Relaxed crystal structures

Ni7Ge (Fm-3m), relaxed in PBEsol:
{"group": "Fm-3m", "cell": {"a": 6.988}, "sites": [["Ni", "4a", 0, 0, 0], ["Ni", "24d", 0, 0.25, 0.25], ["Ge", "4b", 0.5, 0.5, 0.5]]}

Ti8Al (I4/mmm), relaxed in r2SCAN:
{"group": "I4/mmm", "cell": {"a": 8.779, "c": 3.995}, "sites": [["Ti", "8h", 0.3337, 0.3337, 0], ["Ti", "8i", 0.334, 0, 0], ["Al", "2a", 0, 0, 0]]}

Ti8Al (Cmcm), relaxed in r2SCAN:
{"group": "Cmcm", "cell": {"a": 8.79, "b": 14.991, "c": 4.648}, "sites": [["Al", "4c", 0, 0.1076, 0.25], ["Ti", "4c", 0, 0.4435, 0.25], ["Ti", "4c", 0, 0.7816, 0.25], ["Ti", "8g", 0.3322, 0.1131, 0.25], ["Ti", "8g", 0.334, 0.4412, 0.25], ["Ti", "8g", 0.3374, 0.7723, 0.25]]}

Li7Mg2 (P-31m), relaxed in r2SCAN:
{"group": "P-31m", "cell": {"a": 5.342, "c": 7.606}, "sites": [["Li", "1a", 0, 0, 0], ["Li", "6k", 0.3326, 0, 0.3328], ["Mg", "2c", "1/3", "2/3", 0]]}

Li7Mg2 (P-3m1), relaxed in r2SCAN:
{"group": "P-3m1", "cell": {"a": 4.899, "c": 8.943}, "sites": [["Li", "1a", 0, 0, 0], ["Mg", "2d", "1/3", "2/3", 0.1027], ["Li", "2d", "1/3", "2/3", 0.7737], ["Li", "2c", 0, 0, 0.3248], ["Li", "2d", "1/3", "2/3", 0.4405]]}

Ni7Cu2 (I4/mmm), relaxed in r2SCAN:
{"group": "I4/mmm", "cell": {"a": 2.471, "c": 31.563}, "sites": [["Ni", "2a", 0, 0, 0], ["Ni", "4e", 0, 0, 0.4451], ["Ni", "4e", 0, 0, 0.1097], ["Ni", "4e", 0, 0, 0.3362], ["Cu", "4e", 0, 0, 0.2208]]}
